Relaxed structures from a DFT study of interstitial H in amorphous InGaZnO4 of low density (5.53 g/cm³)

They can include metastable forms and reference structures, such as a clean host or a free molecule. Learned potentials proposed many of the starting structures, and made any amorphous part.

A periodic cell (Ga24HIn24O96Zn24, charge +1), relaxed in HSE06:
169
Lattice="13.2654 0 0 0 13.2654 0 0 0 13.2654" pbc="T T T"
O 2.84 5.648 0.031
In 7.614 1.793 0.09
O 11.405 3.061 0.174
Ga 2.817 1.707 0.267
Zn 13.159 2.252 0.729
O 5.613 4.115 0.726
Zn 10.437 9.562 0.667
O 6.748 8.759 0.892
O 8.758 10.771 1.034
O 6.281 0.459 1.064
O 3.607 8.66 1.106
O 7.961 5.794 1.226
Zn 9.957 5.995 1.248
O 1.944 0.406 1.318
O 4.181 11.958 1.255
In 10.045 12.439 1.315
Zn 3.82 4.652 1.438
In 5.106 10.017 1.424
Ga 2.33 11.833 1.391
O 3.213 2.833 1.646
O 8.203 2.844 1.778
Ga 7.098 4.308 1.779
Ga 7.583 7.473 1.844
O 9.439 7.845 1.788
O 12.126 12.537 1.781
Zn 10.237 3.066 1.858
O 11.285 9.808 2.37
Ga 5.425 13.027 2.52
O 10.229 1.275 2.605
O 10.742 4.801 2.555
O 0.158 2.145 2.661
O 4.099 5.951 2.835
Zn 3.407 7.756 2.756
O 1.461 11.031 2.777
Zn 8.068 10.743 2.866
Zn 12.737 10.901 3.015
O 6.149 11.216 2.998
In 2.327 1.629 3.062
Ga 10.218 8.645 3.265
In 12.082 0.701 3.374
O 6.635 7.361 3.424
O 9.217 12.256 3.353
O 3.921 9.85 3.542
O 3.943 0.354 3.569
O 6.704 4.516 3.62
In 8.493 0.931 3.849
Ga 5.534 5.966 3.939
O 6.471 0.547 4.007
O 8.755 9.388 4.073
Ga 11.037 5.576 4.155
O 11.256 7.416 4.162
O 2.173 7.979 4.185
Ga 2.032 9.884 4.173
Zn 0.014 3.188 4.468
O 0.085 9.755 4.623
Ga 5.224 10.613 4.557
O 12.243 12.3 4.568
O 1.891 2.763 4.672
O 8.977 2.708 4.931
Ga 8.036 4.286 4.889
Zn 7.388 8.348 4.912
O 9.363 5.609 4.996
Zn 10.283 11.824 4.968
Ga 4.962 0.442 5.128
O 11.928 1.925 5.133
O 12.479 4.864 5.097
O 4.824 6.188 5.609
In 12.131 8.49 5.725
O 5.913 9.392 5.709
In 2.897 6.95 5.771
O 2.132 10.85 5.808
O 4.898 11.972 5.797
O 9.436 0.203 5.874
Ga 10.356 1.871 5.975
O 10.913 10.341 5.995
In 0.02 11.314 6.088
O 4.475 1.823 6.196
In 2.935 3.282 6.346
O 2.013 5.154 6.387
O 7.199 4.522 6.482
Ga 0.201 5.466 6.536
Ga 9.243 6.522 6.643
O 0.292 7.264 6.59
O 7.654 7.394 6.605
O 10.599 7.708 7.107
Zn 5.857 5.703 7.221
In 3.661 10.806 7.178
O 3.023 8.309 7.332
O 7.134 1.827 7.528
O 1.447 2.35 7.507
Zn 8.492 0.413 7.597
O 12.997 9.832 7.632
Ga 5.418 2.367 7.722
In 6.396 8.806 7.654
In 10.042 9.622 7.692
O 9.983 2.168 7.763
O 4.521 4.038 7.755
O 9.733 5.154 7.758
Zn 1.116 8.546 7.819
In 8.338 3.532 7.907
O 13.031 12.456 7.905
O 8.079 9.961 8.017
O 12.946 4.791 8.215
O 2.804 12.299 8.301
In 1.26 0.495 8.362
O 4.837 9.868 8.65
O 5.669 7.067 8.697
Ga 0.695 3.382 8.879
Ga 12.637 10.991 9.048
In 11.156 5.533 9.121
O 4.808 1.48 9.18
O 7.935 12.865 9.247
In 3.578 7.776 9.312
O 10.839 10.613 9.325
Zn 10.968 2.163 9.46
Zn 3.816 4.584 9.469
O 12.907 2.054 9.612
O 7.399 4.161 9.557
Zn 7.911 10.875 9.638
O 1.476 8.522 9.693
Zn 6.236 0.399 9.755
O 2.176 3.371 9.958
O 2.688 6.05 10.134
Ga 3.201 12.345 10.102
O 2.045 0.514 10.327
Zn 7.006 7.208 10.315
O 11.613 7.184 10.254
O 10.457 4.038 10.482
O 5.008 12.271 10.548
Zn 3.69 2.029 10.623
O 10.126 0.995 10.681
O 8.799 6.394 10.666
In 0.449 7.08 10.738
O 7.016 9.218 10.669
Ga 8.614 4.505 10.84
O 13.251 11.014 10.769
In 5.05 10.085 10.854
O 2.976 10.698 10.876
Ga 8.697 13.236 11.141
Zn 0.633 1.511 11.244
Zn 10.518 10.578 11.21
O 4.377 3.855 11.265
O 4.284 8.168 11.253
O 8.675 11.393 11.341
O 0.138 5.14 11.363
Ga 10.201 7.228 11.549
Ga 1.388 10.049 11.492
O 7.015 0.683 11.636
O 6.078 6.189 11.726
H 5.264 6.724 11.698
In 2.127 4.51 11.754
O 7.644 3.682 12.226
Ga 5.885 4.393 12.175
Zn 11.739 4.546 12.21
O 9.77 8.896 12.159
O 3.947 1.05 12.311
O 1.134 8.369 12.281
Zn 10.862 1.488 12.391
O 12.708 0.804 12.58
In 7.765 9.877 12.639
O 1.434 2.672 12.693
O 5.814 10.791 12.741
In 5.359 12.835 12.659
O 10.797 6.096 12.826
In 3.009 7.604 12.777
O 11.114 11.209 12.908
O 9.293 0.511 13.132
O 1.436 11.174 13.139
In 12.91 12.105 13.075

A periodic cell (Ga24HIn24O96Zn24, charge -1), relaxed in r2SCAN:
169
Lattice="13.2654 0 0 0 13.2654 0 0 0 13.2654" pbc="T T T"
In 7.662 1.77 0.095
O 2.967 5.603 0.124
O 11.346 3.067 0.187
Ga 2.785 1.662 0.357
Zn 13.125 2.313 0.716
Zn 10.447 9.564 0.657
O 5.556 4.111 0.907
O 6.755 8.718 0.865
O 3.682 8.581 1.027
O 8.78 10.779 1.012
O 6.328 0.444 1.083
O 4.179 11.97 1.23
O 1.838 0.344 1.275
O 7.985 5.713 1.275
Zn 9.988 5.946 1.261
In 5.108 10.014 1.419
Ga 2.331 11.814 1.359
In 10.1 12.46 1.353
Zn 3.723 4.53 1.632
O 3.141 2.719 1.792
Ga 7.58 7.422 1.834
O 9.431 7.81 1.76
O 12.195 12.522 1.803
O 8.221 2.754 1.883
Zn 10.321 3.019 1.919
Ga 7.117 4.236 1.87
O 11.231 9.82 2.385
Ga 5.453 13.049 2.543
O 10.342 1.228 2.64
O 0.055 2.337 2.616
O 10.721 4.774 2.614
Zn 3.398 7.706 2.667
O 1.443 10.916 2.669
Zn 8.056 10.739 2.825
O 4.019 5.895 2.953
Zn 12.715 10.889 3.003
O 6.156 11.227 2.986
In 2.169 1.481 3.226
Ga 10.163 8.63 3.256
O 9.169 12.255 3.336
In 12.27 0.701 3.437
O 6.589 7.32 3.402
O 3.943 9.854 3.492
O 3.986 0.331 3.581
O 6.689 4.473 3.694
In 8.525 0.985 3.79
O 6.508 0.572 4.03
Ga 5.513 5.927 3.982
O 8.655 9.335 4.012
O 11.224 7.415 4.144
O 2.175 7.974 4.103
Ga 2.035 9.868 4.108
H 1.073 0.338 4.169
Ga 11.002 5.574 4.206
Zn 0.034 3.289 4.443
Ga 5.233 10.617 4.544
O 1.96 3.098 4.555
O 0.086 9.771 4.595
O 12.115 12.243 4.579
O 9.027 2.723 4.944
Zn 7.345 8.284 4.915
Ga 8.032 4.266 4.963
O 9.306 5.644 5.011
Zn 10.21 11.811 4.965
Ga 4.989 0.466 5.144
O 11.996 1.965 5.184
O 12.452 4.91 5.161
O 4.836 6.182 5.666
In 2.898 6.98 5.725
In 12.081 8.531 5.696
O 5.879 9.358 5.697
O 2.16 10.906 5.702
O 4.941 11.975 5.802
O 9.444 0.203 5.872
O 10.741 10.241 5.913
Ga 10.4 1.859 5.983
In 0.089 11.394 6.019
O 4.508 1.866 6.209
In 2.962 3.382 6.301
O 7.174 4.439 6.549
O 2.026 5.261 6.537
O 0.294 7.319 6.508
Ga 0.184 5.516 6.602
O 7.621 7.35 6.631
Ga 9.233 6.491 6.699
O 10.597 7.666 7.144
In 3.648 10.797 7.128
O 2.993 8.467 7.214
Zn 5.857 5.648 7.301
O 1.489 2.425 7.46
O 12.935 9.881 7.539
Zn 8.552 0.405 7.614
O 7.136 1.791 7.664
O 9.771 5.074 7.725
Zn 1.066 8.603 7.727
In 6.387 8.783 7.663
In 10.027 9.587 7.707
O 9.997 2.093 7.788
Ga 5.426 2.419 7.759
O 4.502 4.079 7.804
O 13.035 12.481 7.861
In 8.379 3.497 8.012
O 8.053 9.968 8.001
O 2.779 12.323 8.242
In 1.236 0.571 8.347
O 12.961 4.864 8.283
O 4.835 9.897 8.637
O 5.5 7.082 8.675
Ga 0.705 3.422 8.855
Ga 12.636 11.017 8.998
O 4.805 1.528 9.221
In 3.502 7.893 9.225
O 7.956 12.844 9.248
In 11.034 5.507 9.271
O 10.836 10.634 9.311
O 13.044 1.927 9.503
Zn 11.068 2.137 9.462
O 7.219 4.237 9.47
Zn 3.782 4.65 9.512
O 1.463 8.553 9.582
Zn 7.944 10.87 9.628
Zn 6.289 0.476 9.738
O 2.171 3.44 9.967
Ga 3.205 12.381 10.035
O 2.102 0.56 10.329
O 2.731 6.163 10.269
O 11.727 7.235 10.271
O 10.932 3.822 10.456
O 9.216 6.2 10.534
O 5.003 12.352 10.53
O 10.211 0.883 10.637
Zn 6.216 7.401 10.593
Zn 3.668 2.049 10.658
In 0.534 7.049 10.703
O 6.993 9.244 10.663
O 0 11.003 10.717
In 5.071 10.216 10.817
O 2.981 10.713 10.789
Ga 7.966 4.919 10.958
O 4.425 8.223 11.141
Ga 8.744 13.201 11.14
Zn 0.655 1.523 11.238
Zn 10.584 10.572 11.209
O 4.311 3.895 11.337
O 8.719 11.352 11.332
O 0.218 5.184 11.522
Ga 1.413 10.062 11.475
O 7.051 0.636 11.629
Ga 10.348 7.212 11.595
O 6.53 5.93 11.702
In 2.145 4.486 11.857
Zn 11.738 4.508 12.154
O 1.31 8.353 12.208
O 9.807 8.876 12.156
Zn 10.848 1.562 12.32
O 7.499 3.572 12.255
O 3.98 1.131 12.38
Ga 5.753 4.37 12.364
O 12.695 0.852 12.553
In 3.185 7.493 12.646
In 7.788 9.861 12.63
O 1.441 2.647 12.72
O 5.837 10.814 12.743
In 5.36 12.869 12.67
O 10.932 6.111 12.91
O 11.172 11.194 12.912
O 9.34 0.499 13.122
O 1.463 11.173 13.074
In 12.952 12.165 13.09

A periodic cell (Ga24HIn24O96Zn24, charge -1), relaxed in HSE06:
169
Lattice="13.2654 0 0 0 13.2654 0 0 0 13.2654" pbc="T T T"
In 7.654 1.767 0.098
O 2.967 5.613 0.103
O 11.353 3.068 0.197
Ga 2.778 1.662 0.357
Zn 10.454 9.581 0.647
Zn 13.13 2.326 0.715
O 5.552 4.131 0.903
O 6.767 8.756 0.881
O 3.702 8.566 1.02
O 8.788 10.796 1.007
O 6.309 0.453 1.076
O 4.17 11.957 1.233
O 1.842 0.344 1.28
O 7.974 5.74 1.255
Zn 9.985 5.959 1.264
In 5.098 10.018 1.418
Ga 2.326 11.818 1.367
In 10.083 12.474 1.367
Zn 3.718 4.534 1.622
O 3.123 2.721 1.787
O 8.223 2.786 1.839
Ga 7.121 4.257 1.848
Ga 7.582 7.441 1.831
O 9.429 7.817 1.764
O 12.162 12.53 1.815
Zn 10.306 3.021 1.922
O 11.251 9.803 2.374
Ga 5.465 13.053 2.545
O 0.044 2.319 2.62
O 10.709 4.783 2.619
O 10.321 1.233 2.674
Zn 3.386 7.689 2.655
O 1.446 10.907 2.671
Zn 8.059 10.739 2.823
O 4.027 5.891 2.95
Zn 12.72 10.879 3.013
O 6.154 11.234 2.981
In 2.173 1.479 3.224
Ga 10.175 8.63 3.247
O 9.178 12.248 3.347
In 12.256 0.702 3.447
O 6.597 7.322 3.397
O 3.946 9.863 3.487
O 4.005 0.353 3.571
O 6.712 4.491 3.68
In 8.538 0.955 3.849
O 6.521 0.57 4.034
Ga 5.523 5.929 3.969
O 8.669 9.334 4
O 2.196 7.974 4.113
Ga 2.044 9.864 4.11
H 1.092 0.327 4.155
Ga 11.016 5.584 4.203
O 11.226 7.424 4.152
Zn 0.038 3.28 4.433
Ga 5.23 10.626 4.536
O 1.965 3.076 4.561
O 0.094 9.765 4.608
O 12.144 12.245 4.587
Zn 7.351 8.296 4.907
O 9.02 2.721 4.956
Ga 8.046 4.275 4.953
O 9.333 5.634 5.028
Zn 10.237 11.815 4.976
Ga 4.994 0.475 5.137
O 12.462 4.905 5.146
O 11.993 1.959 5.189
O 4.84 6.189 5.646
In 2.909 6.969 5.723
In 12.078 8.537 5.704
O 5.895 9.383 5.689
O 2.175 10.886 5.713
O 4.932 11.983 5.789
O 9.451 0.211 5.878
O 10.747 10.244 5.928
Ga 10.402 1.871 5.99
In 0.111 11.383 6.018
O 4.504 1.862 6.209
In 2.953 3.366 6.301
O 7.199 4.479 6.539
O 2.026 5.252 6.503
O 0.267 7.305 6.508
Ga 0.186 5.507 6.591
O 7.631 7.373 6.626
Ga 9.231 6.499 6.703
O 10.581 7.689 7.133
In 3.659 10.822 7.131
O 3.003 8.425 7.221
Zn 5.845 5.654 7.281
O 1.505 2.403 7.469
O 12.964 9.878 7.525
Zn 8.535 0.433 7.62
O 7.136 1.819 7.615
In 6.375 8.792 7.646
Zn 1.073 8.574 7.716
In 10.007 9.59 7.7
O 9.992 2.114 7.787
Ga 5.423 2.412 7.757
O 4.499 4.07 7.795
O 9.763 5.1 7.754
O 13.061 12.464 7.853
In 8.376 3.515 7.99
O 8.045 9.951 8.02
O 2.787 12.329 8.245
In 1.236 0.56 8.349
O 12.961 4.838 8.262
O 4.837 9.916 8.621
O 5.505 7.101 8.664
Ga 0.7 3.404 8.844
Ga 12.64 10.996 8.981
O 4.82 1.534 9.227
In 3.492 7.86 9.223
In 11.04 5.489 9.285
O 10.845 10.614 9.294
O 7.944 12.854 9.25
O 13.047 1.907 9.488
Zn 11.068 2.132 9.467
O 7.237 4.193 9.475
Zn 3.779 4.623 9.514
O 1.462 8.493 9.567
Zn 7.923 10.879 9.63
Zn 6.277 0.466 9.767
O 2.151 3.436 9.971
Ga 3.2 12.374 10.037
O 2.099 0.55 10.321
O 2.756 6.142 10.267
O 11.719 7.209 10.28
O 10.995 3.819 10.463
O 4.991 12.341 10.541
O 9.219 6.163 10.564
Zn 6.203 7.412 10.591
O 10.189 0.902 10.651
Zn 3.664 2.034 10.663
In 0.518 7.064 10.724
O 6.972 9.263 10.687
O -0.001 10.975 10.694
In 5.052 10.211 10.817
O 2.97 10.716 10.8
Ga 7.946 4.904 10.958
O 4.404 8.227 11.13
Ga 8.739 13.201 11.143
Zn 0.656 1.52 11.233
Zn 10.586 10.563 11.199
O 4.296 3.872 11.346
O 8.724 11.356 11.326
Ga 1.403 10.086 11.501
O 7.05 0.619 11.648
O 0.238 5.222 11.562
Ga 10.338 7.206 11.6
O 6.504 5.914 11.672
In 2.146 4.491 11.848
Zn 11.75 4.525 12.175
O 1.319 8.369 12.204
O 9.799 8.874 12.15
Zn 10.85 1.556 12.336
O 7.472 3.56 12.253
O 3.963 1.105 12.386
Ga 5.737 4.364 12.361
O 12.699 0.847 12.551
In 3.179 7.5 12.641
In 7.783 9.887 12.633
O 1.444 2.651 12.714
O 5.823 10.818 12.74
In 5.35 12.862 12.679
O 10.939 6.128 12.92
O 11.18 11.198 12.901
O 9.335 0.507 13.141
O 1.433 11.19 13.088
In 12.932 12.18 13.126

A periodic cell (Ga24HIn24O96Zn24, charge -1), relaxed in r2SCAN:
169
Lattice="13.2654 0 0 0 13.2654 0 0 0 13.2654" pbc="T T T"
In 7.663 1.76 0.082
O 2.914 5.607 0.102
O 11.412 3.006 0.208
Ga 2.802 1.669 0.258
Zn 13.153 2.16 0.722
Zn 10.4 9.499 0.719
O 5.591 4.164 0.87
O 6.764 8.708 0.876
O 3.687 8.567 0.993
O 8.743 10.759 1.023
O 6.273 0.482 1.061
O 4.182 11.971 1.232
O 1.919 0.386 1.314
O 8.028 5.752 1.29
Zn 10.027 5.968 1.283
Ga 2.33 11.823 1.35
In 10.081 12.405 1.322
In 5.109 9.999 1.414
O 3.202 2.793 1.641
Zn 3.779 4.613 1.556
O 8.227 2.793 1.834
Ga 7.139 4.276 1.842
O 9.485 7.826 1.812
O 12.176 12.53 1.761
Zn 10.284 3.058 1.879
Ga 7.62 7.453 1.87
O 11.209 9.865 2.44
Ga 5.419 13.044 2.518
O 10.266 1.258 2.597
O 10.785 4.779 2.613
Zn 3.413 7.713 2.648
O 0.171 2.139 2.673
O 1.462 11.004 2.72
Zn 8.047 10.754 2.845
O 4.021 5.897 2.954
Zn 12.716 10.917 3.043
O 6.149 11.248 2.983
In 2.303 1.611 3.088
Ga 10.181 8.658 3.344
O 9.197 12.252 3.342
In 12.106 0.689 3.399
O 6.588 7.32 3.408
O 3.973 9.811 3.438
O 3.935 0.349 3.586
O 6.701 4.478 3.672
In 8.5 0.96 3.805
O 6.467 0.601 3.983
Ga 5.519 5.921 3.98
O 8.602 9.314 3.99
O 2.159 7.962 4.063
Ga 2.04 9.85 4.098
Ga 11.051 5.593 4.207
O 11.269 7.44 4.199
Zn 0.042 3.212 4.536
Ga 5.219 10.607 4.526
O 1.946 2.909 4.613
O 0.124 9.871 4.641
O 12.165 12.274 4.579
O 9.011 2.713 4.935
Ga 8.046 4.277 4.942
Zn 7.307 8.288 4.931
O 9.338 5.642 4.987
Zn 10.261 11.81 4.986
Ga 4.983 0.476 5.139
O 11.951 1.943 5.15
O 12.485 4.884 5.165
O 4.841 6.182 5.659
In 2.896 6.991 5.701
In 12.153 8.61 5.735
O 5.826 9.357 5.723
O 2.292 10.755 5.709
O 4.979 11.99 5.769
O 9.437 0.191 5.859
O 10.653 10.166 5.852
Ga 10.372 1.855 5.988
H 1.199 0.011 6.13
In 0.283 11.578 6.069
O 4.529 1.888 6.194
In 2.977 3.373 6.335
O 2.029 5.236 6.422
O 7.19 4.464 6.528
O 0.351 7.341 6.512
Ga 0.202 5.539 6.605
O 7.672 7.372 6.629
Ga 9.275 6.488 6.678
In 3.749 10.758 7.127
O 10.644 7.641 7.164
O 3.028 8.399 7.242
Zn 5.853 5.635 7.296
O 1.477 2.497 7.468
O 12.989 9.948 7.501
Zn 8.555 0.397 7.619
O 7.161 1.796 7.589
Ga 5.462 2.427 7.748
O 9.796 5.057 7.698
Zn 1.117 8.673 7.723
In 6.403 8.75 7.678
In 9.99 9.544 7.681
O 9.995 2.079 7.787
O 4.518 4.081 7.815
In 8.392 3.499 7.984
O 8.032 9.988 7.982
O 12.879 12.497 8.032
In 1.236 0.518 8.106
O 2.788 12.222 8.223
O 12.991 4.91 8.297
O 5.526 7.05 8.68
O 4.866 9.857 8.658
Ga 0.696 3.429 8.879
Ga 12.585 10.995 9.035
O 4.836 1.524 9.193
In 3.515 7.858 9.232
O 7.958 12.839 9.247
In 11.044 5.51 9.257
O 10.808 10.502 9.329
O 7.221 4.199 9.45
O 13.013 1.963 9.487
Zn 11.066 2.133 9.467
Zn 3.809 4.644 9.537
O 1.472 8.559 9.599
Zn 7.95 10.857 9.626
Zn 6.28 0.445 9.739
O 2.189 3.45 9.962
Ga 3.176 12.365 10.005
O 2.075 0.563 10.178
O 2.737 6.155 10.289
O 11.723 7.227 10.285
O 10.872 3.83 10.454
O 9.207 6.205 10.493
O 4.989 12.333 10.504
O 10.209 0.876 10.643
Zn 3.612 2.024 10.565
Zn 6.244 7.395 10.593
In 0.528 7.033 10.69
O 6.997 9.237 10.661
In 5.062 10.206 10.815
O 2.972 10.717 10.819
O 13.198 10.923 10.787
Ga 7.994 4.893 10.921
O 4.441 8.209 11.136
Ga 8.748 13.183 11.136
Zn 0.629 1.431 11.156
Zn 10.554 10.47 11.222
O 4.311 3.861 11.345
O 8.718 11.334 11.332
O 0.202 5.154 11.486
Ga 1.41 10.018 11.46
O 7.05 0.613 11.625
Ga 10.336 7.175 11.593
O 6.556 5.905 11.668
In 2.122 4.454 11.853
Zn 11.738 4.459 12.145
O 7.522 3.551 12.224
O 1.293 8.325 12.217
O 9.771 8.818 12.192
O 3.936 1.063 12.279
Zn 10.868 1.517 12.328
Ga 5.78 4.347 12.319
O 12.713 0.764 12.521
In 3.178 7.481 12.616
In 7.776 9.843 12.627
In 5.356 12.856 12.643
O 1.405 2.591 12.673
O 5.829 10.803 12.74
O 10.915 6.059 12.898
O 11.116 11.114 12.935
In 12.904 12.055 13.017
O 9.335 0.475 13.116
O 1.465 11.163 13.089

A periodic cell (Ga24HIn24O96Zn24, charge -1), relaxed in HSE06:
169
Lattice="13.2654 0 0 0 13.2654 0 0 0 13.2654" pbc="T T T"
In 7.655 1.758 0.081
O 2.922 5.618 0.078
O 11.418 3.008 0.221
Ga 2.799 1.675 0.257
Zn 13.157 2.175 0.723
Zn 10.404 9.508 0.706
O 5.587 4.186 0.867
O 6.771 8.743 0.886
O 3.704 8.558 0.985
O 8.749 10.77 1.017
O 6.257 0.49 1.052
O 4.176 11.961 1.239
O 1.933 0.393 1.328
O 8.018 5.778 1.263
Zn 10.024 5.983 1.284
In 10.065 12.412 1.327
In 5.1 10.004 1.409
Ga 2.328 11.832 1.367
Zn 3.774 4.628 1.546
O 3.189 2.805 1.634
O 8.231 2.827 1.782
Ga 7.143 4.298 1.819
O 9.479 7.836 1.811
O 12.143 12.542 1.764
Zn 10.272 3.061 1.883
Ga 7.62 7.469 1.859
O 11.236 9.845 2.423
Ga 5.428 13.045 2.515
O 10.246 1.269 2.635
O 10.77 4.792 2.617
Zn 3.405 7.711 2.641
O 0.169 2.115 2.679
O 1.467 10.996 2.729
Zn 8.051 10.752 2.844
O 4.036 5.905 2.948
O 6.147 11.251 2.977
In 2.314 1.623 3.08
Zn 12.721 10.911 3.053
Ga 10.197 8.657 3.328
O 9.206 12.247 3.345
In 12.089 0.69 3.405
O 6.608 7.325 3.404
O 3.975 9.815 3.433
O 3.953 0.375 3.572
O 6.728 4.498 3.656
In 8.512 0.929 3.859
O 6.482 0.595 3.983
Ga 5.535 5.93 3.965
O 8.635 9.325 3.991
O 2.176 7.96 4.077
Ga 2.044 9.844 4.111
Ga 11.064 5.603 4.205
O 11.271 7.448 4.203
Zn 0.04 3.201 4.522
Ga 5.216 10.61 4.517
O 1.947 2.882 4.618
O 12.182 12.277 4.574
O 0.13 9.869 4.657
O 9.001 2.708 4.947
Ga 8.06 4.284 4.933
Zn 7.33 8.302 4.922
O 9.365 5.628 5.009
Zn 10.281 11.81 4.993
Ga 4.989 0.485 5.127
O 12.496 4.879 5.145
O 11.945 1.938 5.154
O 4.847 6.183 5.638
In 2.909 6.971 5.696
In 12.148 8.615 5.745
O 5.855 9.38 5.707
O 2.305 10.726 5.729
O 4.969 11.998 5.751
O 9.44 0.197 5.864
O 10.676 10.185 5.888
Ga 10.371 1.864 5.993
In 0.29 11.566 6.075
H 1.205 13.243 6.133
O 4.529 1.886 6.189
In 2.969 3.354 6.331
O 2.027 5.22 6.39
O 7.211 4.493 6.517
O 0.32 7.325 6.509
Ga 0.203 5.527 6.592
O 7.679 7.388 6.622
Ga 9.274 6.494 6.686
In 3.759 10.799 7.131
O 10.627 7.664 7.151
O 3.038 8.341 7.248
Zn 5.843 5.638 7.278
O 1.5 2.463 7.474
O 13.024 9.945 7.5
Zn 8.539 0.422 7.624
O 7.158 1.819 7.558
Ga 5.456 2.421 7.745
O 9.786 5.081 7.731
Zn 1.126 8.639 7.709
In 6.389 8.757 7.655
In 9.977 9.546 7.683
O 9.987 2.098 7.785
O 4.513 4.071 7.803
In 8.387 3.515 7.964
O 8.027 9.96 8.005
O 12.889 12.481 8.039
In 1.23 0.5 8.116
O 2.799 12.239 8.23
O 12.987 4.874 8.271
O 4.87 9.881 8.636
O 5.532 7.069 8.667
Ga 0.694 3.404 8.86
Ga 12.595 10.973 9.03
O 4.845 1.53 9.197
In 3.502 7.821 9.227
O 7.947 12.844 9.249
In 11.053 5.483 9.273
O 10.821 10.48 9.321
O 7.23 4.165 9.446
O 13.018 1.939 9.469
Zn 11.068 2.122 9.469
Zn 3.804 4.616 9.536
O 1.47 8.497 9.581
Zn 7.925 10.863 9.628
Zn 6.27 0.44 9.761
O 2.167 3.444 9.964
Ga 3.172 12.363 10.012
O 2.073 0.555 10.182
O 2.765 6.132 10.29
O 11.712 7.199 10.29
O 10.947 3.819 10.466
O 9.21 6.16 10.526
O 4.979 12.324 10.513
Zn 3.606 2.01 10.57
Zn 6.224 7.406 10.587
O 10.186 0.894 10.657
In 0.509 7.056 10.714
O 6.973 9.254 10.685
In 5.043 10.203 10.808
O 2.959 10.723 10.83
O 13.2 10.904 10.78
Ga 7.961 4.881 10.919
O 4.416 8.216 11.12
Ga 8.742 13.182 11.136
Zn 0.628 1.436 11.152
Zn 10.55 10.462 11.216
O 8.718 11.337 11.326
O 4.293 3.834 11.353
O 0.224 5.201 11.532
Ga 1.404 10.052 11.504
O 7.049 0.597 11.64
O 6.519 5.891 11.638
Ga 10.324 7.166 11.597
In 2.123 4.463 11.841
O 7.486 3.537 12.214
Zn 11.755 4.48 12.17
O 1.304 8.345 12.216
O 9.76 8.814 12.183
O 3.924 1.04 12.288
Zn 10.867 1.516 12.343
Ga 5.757 4.341 12.316
O 12.715 0.764 12.521
In 3.175 7.489 12.611
In 7.767 9.867 12.628
In 5.349 12.851 12.648
O 1.41 2.599 12.67
O 5.811 10.808 12.736
O 10.928 6.081 12.911
O 11.117 11.12 12.926
In 12.882 12.073 13.044
O 9.329 0.483 13.134
O 1.438 11.187 13.111
